Relaxed structures: OsSi3 on amorphous HfO2

The learned potential PET-MAD made the oxide and the electrode by melting and quenching. DFT then relaxed the atoms toward forces of 0.1 eV/Å.

A periodic stack of oxide and electrode (Hf42O84Os22Si65), relaxed in r2SCAN:
213
Lattice="10.5 0 0 0 10.5 0 0 0 27.3698" pbc="T T T"
Hf 3.689 5.634 0.142
O 8.69 3.069 0.176
Hf 5.204 0.107 0.364
O 6.666 9.149 0.904
O 1.043 2.202 0.972
Hf 6.656 7.003 0.995
O 10.451 7.722 1.18
O 8.742 0.708 1.544
O 0.442 4.727 1.512
O 5.283 5.656 1.56
O 3.147 4.238 1.662
O 2.9 6.832 1.728
O 4.271 9.481 1.848
O 1.562 9.972 1.764
Hf 10.007 9.592 1.973
O 5.686 1.12 2.127
O 8.306 6.484 2.238
Hf 1.632 3.31 2.593
Hf 10.272 6.231 2.597
O 6.217 7.607 2.949
Hf 2.793 8.613 2.905
Hf 6.364 9.601 2.995
Hf 3.991 5.485 3.13
O 8.482 8.929 3.193
Hf 8.656 1.883 3.262
O 10.303 3.09 3.482
O 10.203 0.283 3.643
O 2.578 1.789 3.648
O 0.879 7.633 3.632
Hf 4.598 1.726 3.7
O 4.979 3.749 3.705
O 7.391 0.599 4.093
O 2.132 4.791 4.054
O 7.686 3.419 4.17
O 3.854 7.262 4.156
O 9.361 5.598 4.344
Hf 7.786 7.1 4.255
O 4.808 10.268 4.301
O 2.066 9.599 4.661
Hf 1.013 0.963 5.073
O 6.231 6.001 5.112
O 6.894 8.898 5.165
Hf 8.722 10.024 5.316
O 9.377 1.682 5.358
Hf 9.544 3.781 5.373
O 9.343 8.041 5.441
Hf 6.09 3.93 5.455
O 5.397 1.969 5.581
Hf 0.887 8.205 5.681
O 1.109 2.897 5.796
O 4.11 4.727 6.032
Hf 2.117 4.63 6.128
Hf 4.418 6.896 6.118
O 2.294 6.708 6.249
O 0.139 10.084 6.25
Hf 5.604 10.324 6.169
O 7.862 3.858 6.665
O 0.073 5.055 6.686
O 4.763 8.672 6.788
O 7.533 0.231 6.978
Si 3.337 0.49 7.803
Si 7.792 4.179 8.331
Si 10.327 5.272 8.35
Si 5.759 6.01 8.417
Si 10.385 7.8 8.492
Si 7.889 0.72 8.569
Si 2.597 8.651 8.781
Si 2.853 2.522 8.892
Os 8.152 6.364 8.898
Si 5.266 3.261 9.01
Si 5.124 0.781 9.508
Si 9.268 9.645 9.524
Os 1.441 4.213 9.819
Os 7.417 2.609 9.943
Os 4.133 7.082 10.03
Si 6.466 7.702 10.029
Si 3.791 4.753 10.116
Si 1.252 6.628 10.213
Os 2.85 0.039 10.316
Os 6.926 10.124 10.551
Si 0.517 0.075 10.675
Si 9.426 7.337 10.797
Si 9.807 3.161 10.854
Si 8.031 5.103 10.916
Si 1.842 2.191 11.199
Si 4.767 9.327 11.161
Si 5.77 3.894 11.382
Si 2.424 8.309 11.415
Si 8.197 1.325 11.905
Os 10.295 5.413 11.922
Os 9.306 9.394 12.019
Si 7.274 8.328 12.235
Si 2.086 4.51 12.251
Os 6.263 6.223 12.263
Si 3.704 6.252 12.394
Os 10.469 1.492 12.569
Si 2.407 0.238 12.772
Si 6.167 0.67 12.787
Si 4.763 2.505 13.01
Si 10.416 7.417 13.345
Si 4.902 8.452 13.438
Os 2.46 2.457 13.724
Si 10.471 3.737 13.711
Si 8.453 5.804 13.67
Si 0.41 9.794 13.758
Si 6.317 4.428 13.853
Os 2.389 8.101 13.884
Si 8.203 9.559 14.45
Si 9.325 1.734 14.695
Os 4.709 6.105 14.684
Os 5.85 10.208 14.952
Si 6.317 2.186 15.137
Os 8.169 3.751 15.243
Si 3.646 3.891 15.247
Si 2.364 6.084 15.307
Si 3.574 9.346 15.502
Si 3.747 1.242 15.614
Os 9.024 7.555 15.576
Si 6.454 7.922 15.565
Si 1.261 1.514 15.786
Os 1.156 3.97 15.932
Os 10.036 10.322 15.978
Si 1.107 8.231 16.051
Si 5.957 4.849 16.277
Si 10.411 5.889 16.397
Si 7.882 5.974 16.992
Si 4.198 6.785 16.984
Si 6.16 0.561 17.18
Os 4.976 2.84 17.174
Os 2.132 10.22 17.311
Si 8.491 0.901 17.417
Si 7.546 3.06 17.549
Os 4.902 9.005 17.499
Si 2.841 3.875 17.748
Os 1.908 6.167 17.742
Si 9.037 8.714 17.719
Si 0.225 0.83 18.347
Si 0.784 3.097 18.319
Si 6.81 7.852 18.289
Si 3.973 0.79 18.455
Si 4.808 5.04 18.541
Si 2.726 8.194 18.656
Si 8.282 4.827 18.998
Si 0.477 9.107 19.132
Si 0.184 5.225 19.222
Si 4.344 9.352 19.9
Si 6.537 6.252 20.023
Hf 4.39 3.014 20.372
O 6.087 2.047 20.523
O 8.31 10.332 20.716
O 0.284 5.284 20.97
O 5.577 9.126 21.08
O 3.001 4.537 21.167
O 7.662 6.95 21.208
O 5.33 6.465 21.269
Hf 6.626 0.438 21.45
O 2.88 2.023 21.439
Hf 1.309 3.397 21.362
Hf 10.114 10.466 21.435
O 10.37 1.985 21.756
O 1.58 10.022 22
O 5.314 3.961 22.143
Hf 9.286 6.121 22.108
O 9.927 8.39 22.315
O 8.588 4.321 22.63
Hf 4.004 5.529 22.592
Hf 6.346 7.799 22.591
Hf 3.153 0.511 22.879
O 7.508 1.62 22.89
O 5.12 0.579 23
Hf 1.4 8.277 23.022
O 2.255 6.461 23.074
Hf 6.861 3.466 23.223
O 1.008 3.613 23.328
O 7.148 9.536 23.284
O 9.789 0.274 23.546
O 7.959 7.077 23.749
O 10.352 6.242 23.821
O 4.934 7.123 23.836
O 3.131 9.107 23.77
Hf 9.881 2.296 23.903
O 3.447 4.445 24.236
Hf 9.008 8.942 24.269
O 2.687 1.501 24.468
Hf 6.518 0.644 24.666
Hf 1.443 5.178 24.66
O 0.571 8.708 24.735
O 5.593 2.554 24.779
O 7.1 4.689 24.806
O 8.12 2.236 25.107
O 9.927 4.071 25.177
Hf 8.764 5.891 25.359
Hf 3.958 8.235 25.457
Hf 3.685 2.865 25.559
O 8.073 10.167 25.587
O 5.181 9.868 25.735
O 2.522 6.696 25.948
O 0.127 1.72 25.975
O 9.123 7.784 25.986
O 2.102 3.988 26.347
Hf 6.872 3.587 26.48
O 0.194 5.852 26.454
Hf 0.643 7.872 26.642
O 2.42 9.189 26.607
O 4.903 4.065 26.809
Hf 8.81 1.031 26.882
O 6.613 1.401 26.898
O 4.996 7.15 26.882
O 3.562 1.307 27.123
Hf 0.123 3.701 27.119
O 7.584 5.567 27.063
Hf 1.669 0.481 27.307
O 10.294 9.976 27.261

A periodic stack of oxide and electrode (Hf42O84Os22Si65), relaxed in r2SCAN:
213
Lattice="10.5 0 0 0 10.5 0 0 0 27.1219" pbc="T T T"
O 0.578 0.907 0.246
O 9.184 8.143 0.21
O 6.481 8.88 0.184
Hf 5.258 3.236 0.275
Hf 6.785 0.355 0.497
O 4.756 1.156 0.464
O 7.133 2.378 0.611
Hf 2.339 7.347 0.846
O 0.794 5.899 0.906
O 3.688 8.916 0.941
O 8.589 0.11 1.461
O 3.827 3.171 1.676
O 9.519 3.444 1.696
O 6.857 6.899 1.757
O 5.95 4.359 1.882
Hf 5.325 8.225 1.863
O 2.461 0.484 1.997
Hf 10.214 1.487 1.96
O 3.906 6.551 1.958
O 1.187 8.437 2.072
Hf 9.648 8.652 2.154
O 5.863 10.203 2.334
Hf 4.177 1.334 2.647
Hf 7.528 3.261 2.553
Hf 10.465 5.011 2.64
O 9.284 6.671 2.552
O 1.958 4.646 2.894
Hf 4.086 4.79 2.997
O 10.472 10.396 3.165
O 6.168 1.964 3.273
O 8.653 1.752 3.585
O 0.677 2.426 3.602
O 8.248 8.806 3.711
O 8.346 4.674 3.796
Hf 7.437 6.628 3.757
Hf 1.764 9.552 3.811
O 5.725 8.095 3.909
Hf 7.246 0.258 4.012
O 3.652 2.712 4.13
O 3.566 0.041 4.273
O 5.692 5.429 4.267
O 0.401 7.914 4.324
O 2.955 8.107 4.734
O 0.37 5.186 4.792
Hf 1.853 3.616 4.854
O 3.235 5.245 4.939
Hf 10.238 1.328 5.143
O 5.769 0.26 5.361
O 8.528 6.798 5.433
O 8.651 0.105 5.546
Hf 1.681 6.691 5.47
Hf 4.731 8.934 5.464
O 0.725 10.072 5.536
Hf 9.493 8.689 5.668
Hf 3.881 1.47 5.978
O 1.923 1.931 5.954
O 9.846 3.034 6.026
Hf 8.918 4.789 6.03
Hf 5.141 5.047 6.231
O 7.05 4.538 6.372
O 4.506 3.228 6.566
O 4.804 7.167 6.591
O 0.286 7.474 6.804
O 3.598 10.089 6.905
Si 7.246 8.788 7.574
Si 3.614 7.149 7.846
Si 2.202 5.256 7.881
Si 2.936 9.349 8.306
Si 0.851 7.204 8.382
Si 9.425 4.841 8.903
Si 6.497 1.246 9.035
Si 0.644 3.273 8.973
Si 9.14 9.089 9.027
Si 7.773 7.091 9.081
Si 7.408 3.361 9.241
Si 4.275 1.346 9.384
Si 6.152 5.357 9.448
Si 0.224 1.163 9.705
Os 0.902 9.357 9.675
Os 3.819 5.759 9.775
Si 3.397 3.39 9.897
Os 6.928 9.59 9.992
Os 9.937 6.902 10.181
Os 3.712 9.816 10.536
Si 2.238 7.553 10.773
Si 5.042 7.774 10.804
Os 9.065 2.845 10.865
Si 8.67 0.337 11.093
Os 5.787 2.965 11.234
Si 10.454 4.787 11.232
Os 1.485 2.856 11.262
Os 7.328 6.744 11.375
Si 1.842 0.378 11.469
Si 5.608 0.525 11.536
Si 2.414 5.089 11.642
Si 5.236 5.463 11.869
Si 10.415 8.772 11.884
Si 7.675 4.407 12.08
Si 7.148 8.914 12.386
Si 3.645 3.017 12.539
Os 0.875 6.621 12.751
Si 4.149 9.38 12.804
Si 9.129 2.06 13.134
Si 8.832 6.398 13.209
Os 5.295 7.385 13.275
Si 6.551 2.321 13.43
Os 8.978 10.115 13.424
Si 0.896 0.047 13.639
Si 1.14 2.387 13.596
Os 6.011 10.452 14.044
Si 2.609 5.154 14.142
Si 2.665 7.79 14.139
Si 10.371 8.178 14.416
Os 8.012 4.086 14.462
Si 10.338 5.088 14.544
Si 4.395 1.838 14.595
Si 6.675 6.198 14.849
Si 7.781 9.229 15.448
Os 1.354 3.598 15.636
Si 5.832 3.819 15.553
Os 4.321 6.283 15.563
Si 5.14 8.611 15.587
Os 8.858 6.785 15.705
Os 1.452 9.44 15.735
Si 9.757 0.319 15.787
Si 9.553 2.747 15.81
Si 2.057 1.266 15.96
Os 4.193 0.199 16.346
Si 6.454 0.98 16.28
Si 3.604 4.177 16.433
Si 2.321 7.224 16.596
Si 0.537 5.703 16.771
Si 9.901 8.631 17.089
Os 7.478 2.959 17.264
Os 6.636 7.492 17.285
Si 7.954 5.291 17.514
Os 8.12 10.386 17.715
Si 1.206 2.704 17.915
Si 4.554 6.578 17.945
Si 5.835 9.639 17.896
Si 3.424 1.71 18.076
Si 5.216 3.186 18.118
Si 1.925 8.9 18.11
Si 9.395 1.793 18.351
Si 3.754 10.057 18.849
Si 0.083 5.608 19.026
Si 4.16 4.751 19.405
Si 7.623 6.753 19.39
Si 0.153 7.98 19.356
Si 8.369 8.932 19.508
Si 1.879 4.217 19.854
O 9.248 2.164 20.05
Hf 8.437 4.259 20.159
Hf 7.351 1.165 20.755
O 5.094 1.718 20.827
O 1.8 2.745 20.794
O 7.389 9.449 20.829
O 4.699 4.785 21.031
O 7.517 6.082 20.968
Hf 3.133 1.071 21.204
O 4.655 7.515 21.167
O 7.14 3.17 21.285
O 1.96 5.23 21.343
O 1.067 0.263 21.468
O 9.939 4.06 21.678
Hf 5.423 9.239 21.675
Hf 0.071 2.064 21.772
O 9.785 7.156 21.927
Hf 3.576 6.249 22.161
O 3.703 9.986 22.191
O 8.848 1.134 22.327
Hf 5.326 3.188 22.282
Hf 0.341 8.958 22.263
O 6.43 0.579 22.555
Hf 0.356 5.625 22.629
O 1.815 7.493 22.663
O 3.594 2.19 22.893
Hf 7.955 7.128 22.999
O 6.255 8.442 23.304
O 4.055 4.573 23.426
O 9.066 8.923 23.354
O 0.872 2.244 23.607
O 9.027 5.49 23.681
O 6.507 5.664 23.839
O 6.526 2.887 23.999
O 4.029 7.137 24.004
Hf 7.681 1.129 24.062
O 1.493 4.893 24.144
O 0.925 9.542 24.123
Hf 2.629 3.151 24.418
Hf 2.305 8.091 24.732
Hf 7.846 4.347 24.836
O 8.926 2.665 24.869
O 0.32 7.112 24.872
Hf 4.857 5.536 25.085
O 7.868 7.758 25.165
Hf 5.658 8.807 25.237
O 9.208 0.248 25.356
Hf 9.725 8.792 25.36
O 3.775 9.424 25.439
O 6.533 0.175 25.507
Hf 0.203 1.687 25.485
O 2.372 1.417 25.579
O 3.974 3.827 25.9
O 0.824 3.482 26.108
Hf 0.547 5.426 26.068
O 2.566 6.475 26.132
O 6.427 4.727 26.309
O 5.506 7.048 26.263
O 8.956 5.394 26.357
O 1.485 8.878 26.576
Hf 7.562 6.809 26.962
Hf 2.631 0.049 27.07

A periodic stack of oxide and electrode (Hf42O84Os22Si65), relaxed in r2SCAN:
213
Lattice="10.5 0 0 0 10.5 0 0 0 27.172" pbc="T T T"
Hf 3.265 7.016 0.099
Hf 2.639 0.393 0.16
O 2.815 2.55 0.487
O 8.357 2.714 0.476
Hf 1.59 4.259 0.642
Hf 0.272 7.89 0.817
Hf 5.865 9.731 0.799
Hf 9.699 1.275 1.097
O 9.584 6.285 1.127
O 6.986 7.984 1.06
O 2.188 8.987 1.141
O 5.085 3.344 1.321
O 7.214 5.379 1.336
O 1.739 6.251 1.349
O 4.273 0.46 1.397
O 0.002 3.4 1.579
O 9.88 9.59 1.56
Hf 6.681 2.235 1.696
O 4.394 6.365 1.732
O 7.485 0.266 1.789
Hf 8.984 4.684 2.284
O 2.042 0.902 2.377
O 2.649 4.118 2.41
O 5.036 8.755 2.469
Hf 3.705 2.364 2.626
Hf 6.166 6.933 2.621
Hf 3.163 9.419 2.993
O 8.042 3.033 3.077
O 9.749 1.012 3.239
O 5.588 1.765 3.323
Hf 8.633 9.654 3.283
Hf 3.244 5.764 3.405
O 2.422 7.633 3.706
O 7.4 5.577 3.808
O 7.436 8.126 3.791
O 9.954 5.308 3.874
Hf 1.106 1.175 4.144
O 9.937 8.318 4.136
O 4.562 4.114 4.224
O 4.037 0.085 4.279
O 2.615 2.413 4.435
O 5.001 6.593 4.442
O 1.593 9.867 4.556
O 7.695 0.362 4.749
Hf 8.484 2.215 4.838
O 2.189 5.118 5.038
Hf 8.689 6.9 4.974
O 10.461 2.591 5.131
Hf 5.56 0.794 5.227
Hf 6.278 4.69 5.244
O 6.653 2.729 5.484
Hf 1.23 8.09 5.477
Hf 0.357 4.581 5.654
O 8.6 4.265 5.922
Hf 3.427 3.482 5.955
O 10.458 6.554 6.056
O 5.556 9.327 6.215
O 7.016 6.362 6.348
O 4.421 1.882 6.437
Hf 4.804 7.437 6.399
O 2.939 7.713 6.372
O 4.729 5.037 6.739
O 1.73 3.518 7.031
Si 8.536 8.755 7.202
Si 0.205 9.736 7.548
Si 8.941 3.903 7.582
Si 6.345 9.307 7.819
Si 7.469 6.655 8.05
Si 0.59 3.049 8.197
Si 4.81 5.257 8.54
Si 6.118 0.955 8.68
Os 8.001 2.342 9.094
Si 2.672 0.02 9.182
Si 0.596 6.202 9.221
Os 5.523 7.491 9.179
Os 0.412 0.911 9.276
Si 5.82 3.288 9.314
Si 8.61 0.035 9.355
Os 1.259 8.516 9.409
Os 8.853 5.384 9.456
Si 9.296 7.952 9.458
Si 3.227 4.163 9.921
Si 3.328 7.638 9.978
Os 4.407 1.411 10.311
Os 0.917 4.054 10.435
Si 7.164 6.666 10.712
Si 5.021 9.536 10.688
Si 2.066 1.774 10.806
Si 9.71 2.19 10.764
Os 7.454 9.17 10.92
Si 7.747 3.748 10.992
Si 6.81 1.057 11.211
Si 5.338 3.917 11.559
Os 4.026 5.915 11.616
Si 1.647 6.161 11.57
Si 1.097 9.027 11.697
Si 9.438 5.729 11.796
Os 0.296 0.707 12.428
Si 3.87 8.264 12.442
Si 9.161 9.299 12.601
Si 4.73 1.805 12.658
Os 9.567 3.499 12.667
Si 1.354 2.919 12.761
Os 7.786 7.186 13.046
Os 0.117 7.319 13.095
Si 6.223 9.017 13.175
Os 6.889 2.769 13.286
Si 5.527 6.574 13.342
Si 8.835 1.401 13.709
Si 7.816 4.931 13.748
Si 3.341 5.377 13.985
Os 2.296 9.233 13.955
Si 10.499 5.166 14.203
Si 4.124 0.198 14.265
Si 3.031 2.74 14.413
Si 0.953 0.601 14.637
Si 1.766 7.037 14.774
Si 5.166 3.618 14.945
Si 9.335 7.793 15.014
Si 4.302 8.165 15.023
Si 8.361 9.94 15.08
Os 9.004 3.78 15.403
Os 6.035 9.81 15.528
Si 6.508 1.714 15.604
Si 7.007 7.402 15.58
Si 1.423 4.037 15.681
Os 5.049 5.895 15.682
Si 9.389 1.399 16.138
Os 4.159 1.423 16.348
Si 2.409 10.233 16.31
Os 1.168 1.871 16.63
Si 7.139 4.759 16.617
Si 2.855 5.412 16.909
Si 0.918 6.801 17.021
Os 8.934 6.528 17.082
Os 7.812 2.384 17.591
Si 7.398 10.454 17.553
Si 4.986 10.064 17.726
Si 9.35 4.306 17.896
Si 5.166 6.36 18.04
Si 1.824 8.711 17.985
Si 2.979 2.178 18.296
Si 8.668 8.594 18.412
Si 5.617 1.789 18.481
Si 10.011 1.498 18.572
Si 3.979 4.408 18.729
Si 3.942 8.22 18.806
Si 0.822 3.403 18.873
Si 7.323 6.747 18.853
Si 0.115 9.761 19.156
O 3.63 4.492 20.444
O 7.185 6.232 20.545
O 4.159 7.912 20.493
O 1.281 6.418 20.66
Hf 4.155 2.33 20.78
O 0.749 9.753 20.778
O 7.196 2.722 21.062
O 3.331 0.498 21.534
Hf 0.811 1.154 21.486
O 2.253 2.687 21.509
Hf 1.436 4.586 21.45
Hf 4.543 6.035 21.536
Hf 7.889 4.473 21.563
O 9.281 8.271 21.74
O 6.458 9.813 21.662
Hf 0.711 7.854 21.768
O 9.88 4.495 21.869
Hf 4.354 9.37 21.937
O 9.418 1.167 22.003
Hf 7.47 7.875 21.99
Hf 7.362 1.131 22.221
O 5.837 4.828 22.446
O 5.2 1.811 22.576
O 3.049 5.595 22.668
O 2.388 8.656 22.684
O 5.245 7.518 22.818
O 8.042 6.096 23.014
O 1.537 1.2 23.474
O 1.219 4.101 23.458
O 7.984 3.617 23.573
O 0.606 6.862 23.62
Hf 3.605 1.372 23.779
O 7.283 8.48 23.912
O 4.432 9.911 23.905
O 7.594 0.845 24.212
Hf 9.889 4.559 24.153
Hf 6.729 5.184 24.294
O 10.275 9.597 24.322
O 3.632 3.341 24.569
Hf 2.563 5.049 24.644
Hf 1.645 8.342 24.583
Hf 5.324 8.348 24.916
O 9.805 2.67 24.992
O 3.402 7.126 25.016
Hf 0.335 0.889 25.083
Hf 8.41 9.458 25.206
O 6.216 3.652 25.516
Hf 7.803 2.312 25.616
O 8.489 5.243 25.562
O 1.932 10.093 25.581
O 6.198 6.596 25.674
O 3.875 1.17 25.801
O 0.907 4.724 25.863
O 6.595 9.461 26.092
O 8.998 0.585 26.342
O 1.359 7.507 26.382
Hf 4.559 2.958 26.524
O 9.191 8.083 26.486
O 3.404 4.996 26.641
O 4.387 8.69 26.817
O 6.194 1.544 26.941
Hf 7.885 6.562 27.023
O 0.776 1.246 27.071

A periodic stack of oxide and electrode (Hf42O84Os22Si65), relaxed in r2SCAN:
213
Lattice="10.5 0 0 0 10.5 0 0 0 27.3324" pbc="T T T"
O 9.094 0.745 -0.002
O 8.637 8.784 0.012
O 4.341 0.739 0.106
Hf 5.267 4.791 0.123
Hf 2.773 2.214 0.319
Hf 3.086 7.432 0.371
Hf 7.045 7.545 0.547
O 0.845 1.643 0.687
O 6.782 0.194 0.992
O 8.919 6.439 1.04
O 8.687 3.266 1.121
O 5.138 8.207 1.079
O 1.309 6.696 1.318
O 3.875 5.856 1.484
O 2.804 9.119 1.467
O 0.248 9.76 1.618
Hf 6.864 2.307 1.707
O 6.589 5.766 1.672
Hf 4.765 10.145 1.741
O 5.12 3.527 1.835
O 2.526 3.575 1.884
Hf 8.752 9.959 1.899
O 3.006 1.07 2.249
Hf 8.652 4.927 2.31
O 7.59 8.384 2.431
Hf 1.795 5.325 2.649
O 8.29 1.14 2.872
O 10.492 4.174 2.905
Hf 1.705 10.179 2.946
O 5.506 1.288 3.026
Hf 5.189 5.563 3.139
O 7.271 3.727 3.232
Hf 3.853 2.657 3.388
O 4.253 9.652 3.702
O 3.28 6.191 3.901
O 9.376 9.418 4.026
O 0.611 1.015 4.123
O 8.465 5.939 4.142
O 5.688 7.244 4.161
O 2.311 3.804 4.37
O 5.048 4.062 4.436
O 0.82 6.092 4.396
Hf 7.676 7.996 4.4
Hf 0.401 2.951 4.493
O 1.819 8.842 4.512
Hf 3.814 8.034 4.777
Hf 8.46 0.736 4.883
O 6.923 9.77 4.871
O 3.637 1.54 5
O 9.019 2.745 5.12
Hf 5.194 0.418 5.24
Hf 7.044 3.727 5.324
O 6.757 1.725 5.455
Hf 2.252 5.321 5.756
Hf 9.752 5.837 5.797
Hf 0.225 8.934 5.835
O 9.041 7.716 5.954
O 0.514 4.231 6.135
O 4.49 9.213 6.28
O 3.612 6.755 6.379
O 9.157 10.303 6.574
O 8.181 4.952 6.738
O 0.912 6.999 6.751
Si 6.63 5.735 7.054
Si 5.432 3.378 7.557
Si 5.232 9.19 7.839
Si 1.464 10.071 7.98
Si 3.693 6.732 8.094
Si 3.202 4.148 8.157
Si 5.598 1.023 8.329
Si 8.774 10.097 8.278
Si 1.406 7.61 8.398
Os 5.975 7.191 8.823
Si 1.332 2.756 8.976
Si 8.473 7.775 9.089
Si 3.548 10.339 9.241
Os 10.397 0.787 9.442
Si 5.233 4.929 9.373
Si 9.077 2.791 9.509
Si 10.429 4.646 9.483
Os 7.368 1.024 9.946
Os 0.105 6.907 10.283
Os 3.485 3.679 10.584
Si 7.126 9.088 10.58
Si 5.686 2.688 10.821
Si 9.777 9.249 10.784
Si 4.779 7.571 10.885
Si 1.343 0.295 11.221
Os 0.647 2.792 11.34
Si 2.296 7.64 11.31
Si 1.454 4.996 11.497
Os 3.486 9.796 11.581
Si 9.21 1.195 11.682
Si 5.827 0.318 11.847
Si 8.847 6.022 11.864
Si 3.863 5.527 12.035
Si 3.026 1.939 12.214
Si 9.195 3.769 12.36
Os 7.185 2.303 12.644
Si 0.122 7.632 12.655
Os 5.934 8.6 12.746
Os 10.241 10.032 13.146
Os 1.967 6.284 13.467
Si 7.181 6.69 13.531
Si 2.103 10.291 13.514
Si 0.554 2.091 13.688
Si 3.56 8.231 13.67
Si 6.486 4.229 13.839
Si 8.129 8.988 13.822
Si 9.91 5.786 14.108
Si 5.434 1.85 14.248
Os 4.81 6.099 14.236
Si 8.53 1.028 14.314
Os 2.941 2.001 14.717
Os 8.87 3.477 14.817
Si 1.817 4.223 14.913
Si 6.057 9.252 15.06
Si 4.495 3.942 15.165
Si 10.244 9.25 15.532
Os 8.57 7.389 15.594
Si 3.016 10.079 15.605
Si 2.758 6.348 15.743
Si 6.232 6.835 16.039
Os 5.104 0.515 16.171
Si 6.954 4.082 16.356
Os 4.169 8.122 16.433
Os 8.036 10.157 16.367
Si 1.443 1.305 16.48
Si 9.389 5.299 16.514
Si 10.442 3.054 16.635
Si 8.273 1.98 16.738
Si 4.973 2.684 17.17
Si 0.179 7.418 17.238
Os 1.242 5.047 17.261
Os 1.537 9.498 17.352
Si 2.726 3.139 17.538
Os 7.396 5.867 17.905
Si 8.481 8.036 17.942
Si 9.875 10.488 17.857
Si 6.539 0.586 18.134
Si 2.571 7.134 18.108
Si 3.922 10.126 18.132
Os 6.937 2.981 18.508
Si 5.316 7.245 18.457
Si 2.237 1.082 18.782
Si 9.353 2.282 18.972
Si 0.355 4.121 19.428
Si 5.741 5.07 19.534
Si 5.636 9.339 19.537
Si 8.474 4.53 19.639
O 9.283 1.773 20.632
O 0.157 9.292 20.64
Hf 0.531 0.654 20.778
Hf 7.169 2.064 21.144
O 7.857 4.156 21.235
O 5.625 5.745 21.179
O 5.824 9.448 21.204
O 1.508 6.431 21.446
O 3.383 8.505 21.446
O 5.193 1.591 21.604
Hf 3.563 6.562 21.574
O 3.061 4.466 21.689
Hf 10.367 7.652 21.701
O 8.275 7.836 21.808
O 2.49 1.102 21.901
O 7.936 0.379 22.044
Hf 1.002 4.501 22.219
Hf 4.042 10.186 22.225
Hf 7.486 5.921 22.288
O 9.61 5.766 22.468
Hf 3.943 2.869 22.568
O 0.187 0.677 22.779
Hf 7.178 9.226 22.818
O 7.28 2.437 23.196
O 10.104 3.324 23.228
O 0.435 8.306 23.372
O 6.438 7.258 23.453
Hf 9.078 1.499 23.648
O 3.573 6.807 23.645
O 2.18 3.139 23.687
O 5.291 9.525 23.778
O 2.65 9.693 23.901
Hf 1.754 1.095 24.012
O 3.919 1.293 23.988
O 4.864 3.892 24.013
O 1.159 5.48 24.048
O 7.525 4.916 24.064
O 8.265 10.136 24.428
Hf 9.493 4.95 24.531
Hf 1.897 7.794 24.546
Hf 6.546 3.128 24.921
Hf 5.271 7.311 25.058
O 9.447 6.855 25.185
O 0.029 1.143 25.263
O 8.64 2.83 25.344
Hf 2.65 4.602 25.297
O 6.147 1.133 25.498
Hf 4.326 10.469 25.47
O 3.655 8.454 25.909
O 2.338 0.637 26.064
O 4.144 5.909 26.109
O 6.238 8.836 26.14
O 1.817 6.365 26.212
O 0.918 8.603 26.289
Hf 7.526 10.36 26.267
O 1.486 3.365 26.354
O 6.487 6.248 26.431
O 9.975 4.811 26.545
O 3.934 3.48 26.574
Hf 9.974 2.816 26.934
Hf 10.289 6.856 26.925
Hf 0.512 10.451 26.912
O 6.558 3.331 27.023
